Relaxed point defects in Bi3In5Se12 (Ia-3d)

Each is one defect in a periodic cell, named by the atoms that it adds and removes. Nearby atoms may have rearranged, and its site needn't be the most stable one. Unless it was free, the lattice is the bulk crystal's, which may come from another functional.

One interstitial In atom (Bi12In21Se48, charge +2, atomic moments summing to 0.6 μB), loosely relaxed in r2SCAN+rVV10:
81
Lattice="8.2355 8.2355 -8.2355 8.2355 8.2355 8.2355 8.2355 -8.2355 -8.2355" pbc="T T T"
Se 15.942 0.252 -13.93
In 15.171 2.56 -12.84
In 14.291 -0.678 -12.055
Se 17.959 3.149 -12.126
Se 13.19 1.565 -11.339
In 16.56 4.397 -10.369
Se 11.417 4.436 -9.946
Se 10.774 -0.139 -9.51
Se 15.71 2.521 -8.735
In 12.316 -1.9 -8.478
Bi 12.888 2.099 -8.498
Se 17.543 5.802 -8.531
Bi 20.533 6.301 -8.372
In 12.527 6.035 -8.308
Se 9.237 -5.792 -8.228
In 16.44 8.279 -8.188
Se 9.277 2.571 -7.998
Se 13.974 -0.334 -7.298
Se 10.781 7.669 -7.293
Se 18.947 8.627 -7.205
Se 11.345 -3.464 -6.676
Se 19.421 3.618 -6.553
Se 13.54 4.422 -6.585
Bi 16.532 3.973 -6.259
In 8.099 4.064 -6.308
Bi 8.612 -3.326 -6.15
Se 15.974 7.111 -5.782
Se 8.717 -0.557 -5.75
Se 16.688 1.073 -5.71
Se 12.516 9.854 -5.268
Se 20.751 6.473 -5.197
Se 12.068 1.622 -5.147
Se 9.864 4.977 -4.628
Se 6.55 3.128 -4.513
Bi 10.187 7.735 -4.398
Se 18.175 11.173 -4.418
In 14.235 8.245 -4.29
Bi 6.297 0.221 -4.156
Bi 18.237 8.003 -4.172
In 12.359 12.302 -4.154
In 12.394 4.036 -4.083
In 20.493 4.053 -4.089
In 10.402 0.17 -3.907
Bi 14.378 0.22 -3.839
Se 6.57 -2.821 -3.718
Se 18.022 5.101 -3.617
Se 14.877 3.041 -3.515
Se 12.736 6.537 -3.097
Se 11.911 -1.667 -2.991
Se 3.67 1.653 -2.961
Se 15.935 9.305 -2.69
Se 8.566 1.106 -2.425
Se 8.039 6.999 -2.366
Bi 16.242 12.252 -2.008
In 16.561 4 -1.82
Bi 8.213 4.111 -1.747
Se 5.191 4.527 -1.654
Se 11.244 3.795 -1.609
Se 13.312 11.891 -1.633
Se 5.739 -0.331 -1.036
Se 10.695 8.567 -1.024
Se 13.933 0.462 -0.948
Se 15.54 5.862 -0.358
In 16.487 8.389 -0.219
Bi 12.313 6.435 -0.082
Bi 4.048 1.926 0.041
In 12.268 2.183 0.087
In 8.273 8.072 0.138
In 12.283 10.266 0.052
Se 15.345 13.969 0.247
Se 7.12 2.483 0.519
Se 9.298 5.622 0.585
Se 14.031 8.632 0.956
Se 13.49 3.692 1.772
In 8.2 4.004 2.274
Se 11.923 6.853 2.895
Se 6.52 5.201 3.761
In 12.088 4.485 3.974
In 10.236 8.373 4.105
Se 8.629 7.164 5.671
In 8.317 8.174 8.083

Se in place of one In atom (Bi12In19Se49, charge +3), relaxed in r2SCAN+rVV10:
80
Lattice="8.2355 8.2355 -8.2355 8.2355 8.2355 8.2355 8.2355 -8.2355 -8.2355" pbc="T T T"
Se 16.143 1.11 -13.893
In 14.413 -0.004 -12.355
In 12.311 4.042 -12.265
In 20.611 4.145 -12.138
Se 18.142 3.08 -11.78
Se 12.676 1.54 -11.256
In 16.489 4.21 -10.11
Se 11.243 4.561 -9.824
Se 10.676 -0.56 -9.291
Se 9.353 -5.706 -8.687
Se 15.434 2.365 -8.661
Se 17.398 5.898 -8.356
Bi 20.522 6.332 -8.273
In 8.267 -8.138 -8.163
In 12.314 -2.229 -8.153
Bi 12.28 1.904 -8.201
In 12.363 6.216 -8.212
Se 9.159 2.333 -8.115
Se 13.959 -0.463 -7.248
Se 10.809 7.98 -7.167
Se 18.911 8.8 -7.189
Se 19.485 3.668 -6.652
Se 13.464 4.424 -6.74
Se 11.429 -4.001 -6.461
In 8.253 4.029 -6.364
Bi 16.51 3.757 -6.125
Bi 8.336 -4.09 -5.974
Se 16.83 0.904 -5.78
Se 15.79 7.231 -5.779
Se 8.68 -1.155 -5.714
Se 11.923 1.598 -5.272
Se 20.909 6.696 -5.223
Se 13.005 9.891 -5.106
Se 9.908 5.161 -4.697
Se 6.633 3.134 -4.574
Se 18.001 11.282 -4.369
In 12.379 4.095 -4.341
In 20.55 4.192 -4.213
Bi 6.218 -0.007 -4.117
In 10.303 -0.002 -4.122
Bi 14.422 -0.003 -4.124
Bi 10.18 8.227 -4.119
Se 14.407 8.238 -4.118
Bi 18.642 8.239 -4.123
Se 18.005 5.185 -3.871
Se 6.632 -3.133 -3.665
Se 14.837 2.974 -3.74
Se 3.78 1.656 -3.229
Se 13.01 6.574 -3.132
Se 11.932 -1.59 -2.97
Se 7.905 7.116 -2.58
Se 8.68 1.147 -2.525
Se 15.787 9.249 -2.45
Bi 8.327 4.082 -2.255
In 16.457 4.143 -2.095
Bi 16.502 12.71 -2.118
Se 11.428 4.001 -1.781
Se 5.136 4.539 -1.745
Se 13.457 12.045 -1.504
Se 5.757 -0.388 -1.149
Se 10.81 8.487 -1.08
Se 13.962 0.465 -0.99
Bi 4.077 2.027 -0.381
Se 15.364 5.623 -0.308
In 12.318 2.233 -0.09
In 8.268 8.136 -0.078
In 8.208 0.216 -0.02
In 16.444 8.014 0.014
In 12.367 10.246 -0.029
Se 7.127 2.61 0.3
Se 9.354 5.707 0.448
Bi 12.324 6.202 0.375
Se 15.431 14.102 0.417
Se 13.992 8.616 1.148
Se 13.374 3.697 1.741
In 8.224 4.088 2.086
Se 12.011 6.573 3.226
Se 6.6 5.256 3.73
In 10.299 8.235 4.117
Se 8.592 7.33 5.775

Se in place of one In atom (Bi12In19Se49, charge +1), relaxed in r2SCAN+rVV10:
80
Lattice="8.2355 8.2355 -8.2355 8.2355 8.2355 8.2355 8.2355 -8.2355 -8.2355" pbc="T T T"
Se 16.128 1.051 -14.029
In 14.425 0.001 -12.415
Se 18.079 3.04 -11.989
Se 12.772 1.632 -11.315
In 16.47 4.096 -10.306
Se 11.306 4.503 -9.872
Se 10.727 -0.355 -9.29
Se 9.288 -5.782 -8.577
Se 15.412 2.494 -8.6
Se 17.508 5.746 -8.628
Bi 12.382 2.108 -8.253
In 12.324 -2.063 -8.233
In 12.297 6.214 -8.233
Bi 20.471 6.164 -8.197
Se 8.239 8.221 -8.227
Se 9.295 2.502 -7.839
Se 13.982 -0.393 -7.188
Se 10.679 7.908 -7.179
Se 18.962 8.628 -7.186
Se 11.276 -3.753 -6.626
Se 19.506 3.705 -6.603
Se 13.394 4.544 -6.613
Bi 8.203 -4.033 -6.187
Bi 16.458 4.13 -6.155
In 8.248 4.179 -6.196
Se 8.635 -1.045 -5.749
Se 16.874 1.048 -5.741
Se 16.099 7.178 -5.738
Se 11.962 1.637 -5.191
Se 20.958 6.599 -5.184
Se 12.709 9.84 -5.194
Se 6.616 3.082 -4.541
Se 9.878 5.184 -4.49
Se 18.107 11.276 -4.519
Bi 6.187 0.012 -4.153
Bi 14.404 0.034 -4.222
In 4.127 -4.123 -4.122
In 10.308 0 -4.1
In 12.358 4.123 -4.12
In 14.399 8.242 -4.137
Bi 18.524 8.206 -4.077
In 12.36 12.343 -4.112
Bi 10.308 8.206 -3.988
Se 6.608 -3.039 -3.729
Se 14.836 3.055 -3.74
Se 18.098 5.157 -3.704
Se 3.748 1.641 -3.067
Se 11.99 -1.613 -3.047
Se 12.755 6.6 -3.036
Se 8.604 1.055 -2.496
Se 7.826 7.182 -2.498
Se 16.076 9.29 -2.492
Bi 8.254 4.094 -2.089
Bi 16.54 12.28 -2.081
In 16.471 4.069 -2.041
Se 11.315 3.693 -1.627
Se 5.193 4.53 -1.639
Se 13.443 11.997 -1.599
Se 5.738 -0.387 -1.057
Se 14.026 0.32 -1.057
Se 10.721 8.625 -1.044
Se 15.423 5.744 -0.397
Bi 4.204 2.088 -0.068
In 8.228 0.005 0.005
In 12.408 2.021 -0.013
Bi 12.331 6.117 0.026
In 8.231 8.232 -0.003
In 16.467 8.249 0
In 12.381 10.301 -0.01
Se 15.424 14.025 0.336
Se 7.185 2.495 0.388
Se 9.297 5.74 0.36
Se 13.974 8.593 1.054
Se 13.414 3.725 1.626
In 8.238 4.139 2.063
Se 11.943 6.599 3.078
Se 6.632 5.192 3.753
In 12.36 12.357 4.109
In 10.285 8.233 4.168
Se 8.591 7.18 5.79

Se in place of one In atom (Bi12In19Se49, charge +2, atomic moments summing to 0.7 μB), relaxed in r2SCAN+rVV10:
80
Lattice="8.2355 8.2355 -8.2355 8.2355 8.2355 8.2355 8.2355 -8.2355 -8.2355" pbc="T T T"
In 16.472 0.067 -16.399
Se 16.122 1.107 -13.921
In 14.41 -0.001 -12.357
In 12.349 4.039 -12.297
Se 18.142 3.08 -11.857
Se 12.694 1.568 -11.255
In 16.494 4.173 -10.186
Se 11.262 4.548 -9.845
Se 10.674 -0.482 -9.282
Se 9.333 -5.72 -8.668
Se 15.435 2.417 -8.64
Se 17.445 5.835 -8.455
In 12.32 -2.149 -8.185
Bi 12.267 1.969 -8.216
In 12.358 6.202 -8.216
Bi 20.515 6.273 -8.249
Se 9.212 2.402 -7.996
Se 13.966 -0.424 -7.23
Se 10.773 7.934 -7.167
Se 18.91 8.717 -7.19
Se 13.454 4.459 -6.686
Se 19.499 3.679 -6.631
Se 11.379 -3.889 -6.518
In 8.248 4.072 -6.28
Bi 16.511 3.829 -6.16
Bi 8.341 -4.105 -6.04
Se 16.843 0.941 -5.777
Se 15.933 7.244 -5.751
Se 8.655 -1.125 -5.723
Se 11.947 1.598 -5.242
Se 20.927 6.668 -5.222
Se 12.86 9.871 -5.123
Se 9.909 5.157 -4.614
Se 6.625 3.115 -4.538
Se 18.044 11.284 -4.425
In 12.385 4.089 -4.257
In 20.58 4.197 -4.179
Bi 6.216 -0.01 -4.117
In 10.302 -0.005 -4.123
Bi 14.412 -0.009 -4.126
Bi 10.296 8.216 -4.123
Se 14.406 8.248 -4.121
Bi 18.522 8.243 -4.115
In 12.379 12.379 -3.982
Se 18.039 5.189 -3.827
Se 6.631 -3.113 -3.696
Se 14.844 2.997 -3.732
Se 3.766 1.658 -3.183
Se 12.848 6.6 -3.144
Se 11.952 -1.598 -2.998
Se 7.883 7.121 -2.557
Se 8.655 1.115 -2.523
Se 15.969 9.25 -2.486
Bi 8.328 4.096 -2.187
In 16.463 4.143 -2.083
Bi 16.507 12.623 -2.081
Se 11.377 3.882 -1.719
Se 5.14 4.525 -1.692
Se 13.453 12.004 -1.559
Se 5.747 -0.388 -1.122
Se 10.775 8.532 -1.081
Se 13.964 0.423 -1.006
Bi 4.074 2.065 -0.304
Se 15.37 5.682 -0.349
In 8.243 8.169 -0.08
In 8.207 0.136 -0.026
In 12.322 2.151 -0.049
In 16.437 8.104 0.017
In 12.358 10.261 -0.027
Se 7.137 2.559 0.331
Bi 12.322 6.164 0.291
Se 9.336 5.724 0.428
Se 15.429 14.048 0.395
Se 13.982 8.619 1.12
Se 13.384 3.712 1.688
In 8.229 4.094 2.07
Se 11.998 6.571 3.178
Se 6.608 5.228 3.726
In 10.3 8.232 4.121
Se 8.603 7.285 5.775

Bi in place of one Se atom (Bi13In20Se47, charge -1), loosely relaxed in r2SCAN+rVV10:
80
Lattice="8.2355 8.2355 -8.2355 8.2355 8.2355 8.2355 8.2355 -8.2355 -8.2355" pbc="T T T"
Se 16.092 1.105 -13.992
In 14.417 0.035 -12.374
Se 18.075 3.078 -11.904
Se 12.679 1.626 -11.358
In 16.452 4.189 -10.236
Se 11.314 4.517 -9.871
Se 10.678 -0.372 -9.329
Se 15.25 2.47 -8.798
Se 9.289 -5.734 -8.662
Se 17.476 5.732 -8.48
In 16.441 0.025 -8.443
Bi 12.368 2.098 -8.314
In 12.224 -2.085 -8.249
In 8.238 0.029 -8.229
Bi 20.631 6.15 -8.17
In 12.33 6.208 -8.22
In 24.665 8.245 -8.221
Se 9.287 2.516 -7.83
Se 13.953 -0.46 -7.299
Se 10.712 7.892 -7.203
Se 18.939 8.604 -7.157
Se 11.25 -3.753 -6.579
Se 19.6 3.704 -6.614
Se 13.359 4.503 -6.616
Bi 8.287 -4.135 -6.157
In 8.252 4.073 -6.086
Bi 16.342 4.283 -5.971
Bi 16.895 1.214 -5.856
Se 8.671 -1.042 -5.751
Se 15.995 7.335 -5.7
Se 11.987 1.601 -5.256
Se 20.981 6.622 -5.167
Se 12.711 9.889 -5.117
Se 6.615 3.003 -4.453
Se 9.88 5.159 -4.456
Se 18.083 11.33 -4.515
Bi 14.549 -0.126 -4.437
Bi 18.425 8.365 -4.183
In 12.336 -4.094 -4.096
Bi 6.303 -0.064 -4.136
In 10.395 -0.043 -4.12
In 12.306 4.041 -4.141
In 4.152 4.123 -4.143
In 14.348 8.291 -3.99
Bi 10.392 8.37 -4.029
Se 6.642 -3.049 -3.755
Se 18.095 5.192 -3.757
Se 14.793 3.078 -3.653
Se 12.731 6.543 -3.055
Se 3.783 1.62 -3.036
Se 11.814 -1.761 -2.93
Se 7.851 7.137 -2.563
Se 8.689 1.016 -2.504
Se 16.075 9.348 -2.452
In 16.464 4.163 -2.066
Bi 8.352 4.039 -2.016
Bi 16.496 12.435 -1.924
Se 11.332 3.63 -1.609
Se 5.13 4.526 -1.635
Se 13.491 12.007 -1.631
Se 5.761 -0.412 -1.079
Se 13.976 0.313 -1.059
Se 10.795 8.681 -1.143
Se 15.43 5.768 -0.371
Bi 4.042 2.062 -0.211
In 8.227 0.001 -0.014
Bi 12.397 6.081 -0.04
In 12.451 10.311 -0.022
In 12.416 1.976 0.052
Se 7.179 2.485 0.346
Se 9.339 5.743 0.317
Se 15.436 13.962 0.489
Se 13.989 8.581 1.057
Se 13.436 3.719 1.611
In 8.259 4.126 1.991
Se 12.02 6.558 3.075
Se 6.609 5.172 3.658
In 12.366 4.113 4.095
In 10.359 8.148 4.21
Se 8.613 7.132 5.796

Bi in place of one In atom (Bi13In19Se48, charge +2), loosely relaxed in r2SCAN+rVV10:
80
Lattice="8.2355 8.2355 -8.2355 8.2355 8.2355 8.2355 8.2355 -8.2355 -8.2355" pbc="T T T"
Se 16.077 1.245 -13.808
In 14.477 0.02 -12.242
Se 18.19 3.26 -11.949
Se 12.705 1.623 -11.316
In 16.466 4.138 -10.285
Se 11.499 4.507 -9.915
Se 10.778 -0.443 -9.285
Se 9.269 -5.821 -8.627
Se 15.464 2.475 -8.616
Se 17.357 5.827 -8.564
Bi 12.576 2.038 -8.404
In 12.468 -2.121 -8.338
In 8.283 -0.007 -8.212
In 12.345 6.253 -8.19
Bi 8.206 8.185 -8.127
Bi 20.184 6.429 -8.004
Se 9.432 2.437 -7.95
Se 14.02 -0.429 -7.208
Se 18.84 8.761 -7.069
Se 10.892 7.976 -7.033
Se 11.235 -3.787 -6.841
Se 19.45 3.802 -6.626
Se 13.349 4.469 -6.638
In 8.17 3.884 -6.311
Bi 16.24 4.234 -6.057
Bi 8.155 -4.031 -6.049
Se 8.695 -1.046 -5.721
Se 16.827 1.076 -5.683
Se 16.002 7.159 -5.717
Se 11.985 1.56 -5.178
Se 21.01 6.631 -5.117
Se 12.782 9.968 -4.972
Se 9.696 5.169 -4.697
Se 18.146 11.239 -4.653
In 12.377 -3.887 -4.486
Se 6.594 2.957 -4.527
Bi 14.355 0.04 -4.17
Bi 6.231 0.052 -4.229
In 12.168 4.101 -4.217
In 10.359 -0.058 -4.022
In 14.359 8.174 -4.034
Bi 18.477 7.965 -3.865
Bi 10.42 8.556 -3.896
Se 6.609 -3.08 -3.76
Se 14.734 3.118 -3.709
Se 18.06 5.095 -3.67
Se 3.696 1.598 -3.143
Se 12.591 6.587 -3.096
Se 12.015 -1.729 -2.989
Se 8.672 1.073 -2.464
Se 16.137 9.19 -2.49
Se 7.952 7.197 -2.426
Bi 16.957 12.197 -2.282
Bi 8.304 4.118 -2.228
In 16.366 4.073 -1.993
Se 5.234 4.476 -1.774
Se 11.244 3.787 -1.689
Se 14.027 11.988 -1.323
Se 5.742 -0.395 -1.132
Se 13.833 0.358 -1.098
Se 10.817 8.82 -0.997
Se 15.408 5.782 -0.358
Bi 4.195 2.013 -0.236
In 12.253 2.066 -0.091
In 8.14 0.085 0.036
Bi 12.335 6.137 0.037
In 8.315 8.23 0.075
In 12.509 10.422 0.131
Se 14.799 13.52 0.325
Se 7.12 2.536 0.389
Se 9.364 5.768 0.366
Se 14.027 8.595 1.093
Se 13.387 3.717 1.532
In 8.21 4.191 2.02
Se 11.978 6.595 3.033
Se 6.647 5.203 3.752
In 12.38 4.091 3.996
In 12.343 12.319 4.027
In 10.243 8.136 4.129
Se 8.657 6.982 5.764

Bi in place of one In atom (Bi13In19Se48, charge +1, atomic moments summing to 0.6 μB), relaxed in r2SCAN+rVV10:
80
Lattice="8.2355 8.2355 -8.2355 8.2355 8.2355 8.2355 8.2355 -8.2355 -8.2355" pbc="T T T"
Se 16.102 1.195 -13.815
In 14.451 0.02 -12.258
Se 18.152 3.179 -11.903
Se 12.7 1.632 -11.3
In 16.427 4.13 -10.268
Se 11.376 4.526 -9.883
Se 10.752 -0.454 -9.278
Se 9.309 -5.739 -8.603
Se 15.411 2.463 -8.62
Se 17.426 5.795 -8.597
Bi 12.483 2.073 -8.381
In 12.394 -2.143 -8.259
In 8.262 0.012 -8.201
In 12.38 6.243 -8.243
Bi 20.369 6.344 -8.109
Bi 8.238 8.151 -8.147
Se 9.378 2.449 -7.926
Se 13.983 -0.427 -7.204
Se 18.901 8.657 -7.121
Se 10.904 7.933 -7.049
Se 11.295 -3.796 -6.656
Se 19.491 3.785 -6.627
Se 13.373 4.501 -6.634
In 8.202 4.001 -6.284
Bi 8.189 -4.06 -6.074
Bi 16.275 4.242 -6.109
Se 8.666 -1.048 -5.725
Se 16.829 1.085 -5.729
Se 16.011 7.169 -5.734
Se 11.999 1.603 -5.197
Se 21.018 6.629 -5.144
Se 12.751 9.899 -5.043
Se 9.773 5.161 -4.609
Se 18.114 11.262 -4.567
Se 6.61 3.015 -4.533
In 12.415 -4.04 -4.187
Bi 14.384 0.009 -4.203
Bi 6.203 0.06 -4.202
In 12.244 4.099 -4.173
In 10.345 -0.005 -4.083
In 14.363 8.182 -4.046
Bi 18.488 8.021 -3.907
Bi 10.363 8.464 -3.88
Se 6.601 -3.07 -3.75
Se 14.791 3.114 -3.717
Se 18.078 5.13 -3.711
Se 3.697 1.625 -3.126
Se 11.991 -1.659 -3.027
Se 12.648 6.571 -3.047
Se 8.662 1.081 -2.489
Se 16.125 9.199 -2.491
Se 7.902 7.174 -2.434
Bi 8.318 4.08 -2.182
Bi 16.666 12.267 -2.234
In 16.419 4.113 -2.014
Se 11.273 3.743 -1.652
Se 5.199 4.483 -1.714
Se 13.633 11.911 -1.642
Se 5.762 -0.368 -1.143
Se 13.886 0.388 -1.106
Se 10.764 8.728 -0.985
Se 15.412 5.769 -0.345
Bi 4.141 2.067 -0.178
In 8.189 0.049 0.009
In 12.294 2.048 -0.027
Bi 12.36 6.134 0.014
In 12.45 10.395 0.043
In 8.261 8.205 0.061
Se 15.149 13.717 0.257
Se 7.152 2.501 0.39
Se 9.361 5.757 0.368
Se 14.005 8.63 1.062
Se 13.388 3.706 1.6
In 8.259 4.141 2.013
Se 11.997 6.614 3.036
Se 6.65 5.203 3.693
In 12.367 12.341 4.04
In 12.338 4.127 4.07
In 10.267 8.187 4.078
Se 8.649 7.061 5.695

In in place of one Se atom (Bi12In21Se47, charge +1), loosely relaxed in r2SCAN+rVV10:
80
Lattice="8.2355 8.2355 -8.2355 8.2355 8.2355 8.2355 8.2355 -8.2355 -8.2355" pbc="T T T"
Se 16.154 1.13 -14.2
In 14.512 0.132 -12.536
In 12.495 4.042 -12.318
Se 18.103 2.939 -11.863
Se 12.773 1.584 -11.373
In 16.51 4.029 -10.171
Se 11.248 4.405 -9.925
Se 10.771 -0.334 -9.358
Se 9.408 -5.681 -8.777
In 15.975 -0.182 -8.624
Se 15.266 2.402 -8.587
Se 17.595 5.62 -8.448
In 12.289 6.094 -8.327
In 8.36 -0.161 -8.24
Bi 12.169 2.179 -8.195
In 16.514 8.116 -8.24
In 12.316 -1.934 -8.133
Bi 20.917 6.139 -7.937
Se 9.194 2.432 -7.818
Se 10.726 7.869 -7.383
Se 19.012 8.575 -7.199
Se 13.963 -0.325 -6.968
Se 11.271 -3.704 -6.609
Se 13.152 4.451 -6.594
Bi 8.361 -4.023 -6.361
In 17.926 2.059 -6.45
Bi 16.232 4.37 -6.163
In 8.211 4.118 -6.148
Se 8.65 -1.144 -5.731
Se 16.035 7.456 -5.674
Se 12.696 9.871 -5.315
Se 21.07 6.622 -5.151
Se 11.929 1.61 -5.009
Se 9.918 5.157 -4.552
Se 18.11 11.317 -4.631
Bi 10.343 8.174 -4.521
Se 6.703 3.027 -4.391
Bi 18.446 8.455 -4.338
In 10.308 -0.117 -4.102
In 12.269 12.262 -4.129
In 4.232 4.137 -3.967
In 12.399 4.155 -3.967
Se 18.172 5.199 -3.996
In 14.262 8.326 -4.03
Bi 6.174 -0.173 -3.883
Bi 14.088 -0.107 -3.799
Se 14.889 2.984 -3.808
Se 6.686 -3.086 -3.653
Se 3.78 1.613 -3.025
Se 11.895 -1.753 -2.926
Se 12.567 6.759 -2.933
Se 7.932 7.126 -2.755
Se 8.651 0.924 -2.455
Se 16.077 9.263 -2.465
In 16.607 4.164 -2.262
Bi 16.336 12.137 -2.179
Bi 8.337 3.948 -2.105
Se 13.479 11.899 -1.7
Se 11.245 3.807 -1.552
Se 5.214 4.652 -1.533
Se 5.76 -0.465 -1.015
Se 13.947 0.465 -0.985
Se 15.509 5.663 -0.515
Se 10.569 8.814 -0.352
In 16.537 0.086 -0.234
Bi 4.136 2.17 -0.209
In 12.788 10.152 -0.049
In 12.292 2.171 0.083
Se 7.22 2.427 0.25
Se 15.532 14.002 0.32
Se 9.11 5.841 0.419
Bi 12.066 6.348 0.504
Se 14.119 8.395 1.144
Se 13.446 3.842 1.645
Se 11.948 11.883 1.665
In 8.119 4.064 1.989
Se 11.845 6.598 3.295
Se 6.528 5.053 3.723
In 10.068 8.515 3.917
Se 8.566 7.225 5.586

In in place of one Se atom (Bi12In21Se47, charge +3), loosely relaxed in r2SCAN+rVV10:
80
Lattice="8.2355 8.2355 -8.2355 8.2355 8.2355 8.2355 8.2355 -8.2355 -8.2355" pbc="T T T"
Se 16.144 1.03 -14.115
In 14.39 0.015 -12.554
In 12.327 -4.133 -12.319
In 12.483 4.015 -12.235
Se 18.126 2.918 -11.836
Se 12.81 1.541 -11.235
In 16.601 3.885 -10.015
Se 11.228 4.448 -9.857
Se 10.679 -0.319 -9.252
Se 9.33 -5.723 -8.685
In 15.769 -0.468 -8.622
Se 17.587 5.774 -8.527
In 12.43 6.098 -8.306
Bi 20.748 6.452 -8.158
In 12.181 -2.081 -8.146
Se 15.835 2.205 -8.133
Bi 11.891 2.065 -8.029
Se 9.11 2.463 -7.774
Se 10.767 7.828 -7.363
Se 18.986 8.699 -7.218
Se 13.765 -0.374 -7.027
Se 11.207 -3.802 -6.551
Se 19.548 3.554 -6.573
Se 13.512 4.504 -6.637
In 8.197 4.255 -6.141
Bi 16.429 4.744 -6.007
Bi 8.25 -4.133 -5.936
Se 16.054 7.463 -5.756
Se 8.554 -1.183 -5.712
Se 20.91 6.582 -5.264
Se 12.754 9.834 -5.305
Se 11.921 1.671 -5.089
Se 10.011 5.16 -4.595
Se 18.119 11.371 -4.589
Se 6.61 3.142 -4.454
Bi 10.338 8.121 -4.542
In 10.251 -0.047 -4.2
Bi 18.524 8.492 -4.196
In 12.56 4.176 -4.057
In 12.331 12.206 -4.12
In 14.329 8.316 -4.003
Bi 14.132 -0.236 -3.921
Bi 6.095 -0.061 -3.939
Se 15.017 2.94 -3.908
Se 18.124 5.351 -3.667
Se 6.709 -3.216 -3.447
Se 3.68 1.601 -3.088
Se 11.86 -1.692 -3.031
Se 12.709 6.666 -2.977
Se 7.87 7.051 -2.793
Se 8.662 1.08 -2.546
Se 16.099 9.336 -2.468
Bi 16.402 12.313 -2.175
Bi 8.356 3.991 -2.119
In 16.468 4.098 -2.135
Se 13.485 12.082 -1.669
Se 11.33 3.874 -1.61
Se 5.098 4.609 -1.598
Se 5.759 -0.364 -1.068
Se 13.959 0.501 -1.06
Se 10.875 8.622 -0.75
Se 15.395 5.657 -0.392
Bi 4.024 2.188 -0.177
In 8.283 0.029 -0.13
In 12.677 10.342 -0.067
In 12.326 2.231 0.035
In 16.456 8.074 -0.012
Se 7.217 2.517 0.257
Bi 12.49 6.353 0.265
Se 15.47 14.069 0.309
Se 9.233 5.924 0.427
Se 14.101 8.64 1.172
In 9.76 9.6 1.467
Se 13.496 3.711 1.764
In 8.203 4.146 1.956
Se 12.034 6.57 3.231
Se 6.532 5.094 3.674
In 10.161 8.319 3.892
Se 8.558 7.211 5.559
In 8.321 8.273 8.045

In in place of one Se atom (Bi12In21Se47, charge -1), loosely relaxed in r2SCAN+rVV10:
80
Lattice="8.2355 8.2355 -8.2355 8.2355 8.2355 8.2355 8.2355 -8.2355 -8.2355" pbc="T T T"
Se 16.021 0.999 -14.097
In 14.386 0.014 -12.409
Se 18.081 2.995 -12.06
Se 12.649 1.656 -11.473
In 16.471 4.142 -10.439
Se 11.195 4.391 -9.906
Se 10.743 -0.439 -9.317
Se 15.113 2.5 -9.009
Se 9.376 -5.748 -8.655
Se 17.753 5.615 -8.744
In 8.288 -0.113 -8.284
In 12.144 6.118 -8.273
In 16.582 8.12 -8.256
Bi 12.016 2.101 -8.121
Bi 20.88 6.08 -7.997
In 12.414 -1.838 -7.939
In 16.835 0.517 -7.727
Se 9.174 2.45 -7.746
Se 10.7 7.906 -7.241
Bi 15.679 4.516 -7.128
Se 19.041 8.54 -7.146
Se 14.124 -0.21 -6.965
Se 11.362 -3.735 -6.563
Se 19.965 3.509 -6.561
Se 12.816 4.35 -6.5
Bi 8.222 -4.08 -6.368
In 8.248 4.197 -6.061
Se 8.722 -1.251 -5.858
Se 16.16 7.172 -5.754
In 17.465 2.687 -5.646
Se 12.75 9.746 -5.151
Se 20.971 6.507 -5.076
Se 11.754 1.474 -5.025
Se 18.041 11.306 -4.656
Se 9.881 5.268 -4.397
Se 6.725 3.149 -4.309
Bi 10.068 8.257 -4.224
Bi 18.653 8.365 -4.248
In 14.467 8.162 -4.11
In 12.378 12.172 -4.07
In 10.153 -0.274 -4
Bi 14.037 -0.173 -4.026
Se 6.573 -3.094 -3.88
In 4.217 4.004 -3.898
Se 18.159 4.888 -3.884
Bi 6.051 -0.236 -3.838
Se 14.866 2.697 -3.782
In 12.433 3.86 -3.845
Se 12.871 6.425 -3.081
Se 11.895 -1.83 -2.97
Se 3.994 1.569 -2.747
Se 16.135 9.293 -2.502
Se 8.572 0.924 -2.449
Se 7.806 7.47 -2.378
In 16.498 3.934 -2.202
Bi 16.389 12.294 -2.236
Bi 8.121 4.643 -2.108
Se 13.512 11.935 -1.615
Se 11.177 3.663 -1.534
Se 5.201 4.74 -1.432
Se 10.875 8.612 -1.215
Se 5.866 -0.794 -0.997
Se 13.934 0.319 -0.966
Se 15.464 5.616 -0.56
Bi 12.357 6.177 -0.176
In 12.624 10.092 -0.084
In 12.372 2.066 0.076
Bi 4.322 2.295 0.117
Se 7.217 2.418 0.252
Se 15.551 13.973 0.341
Se 9.298 5.934 0.417
Se 14.104 8.388 1.074
Se 13.379 3.831 1.611
In 8.201 4.144 1.869
Se 11.815 6.808 3.203
Se 6.57 5.043 3.662
In 12.227 4.244 4.047
In 10.189 8.725 4.143
Se 8.57 7.23 5.561
In 8.319 8.248 8.039
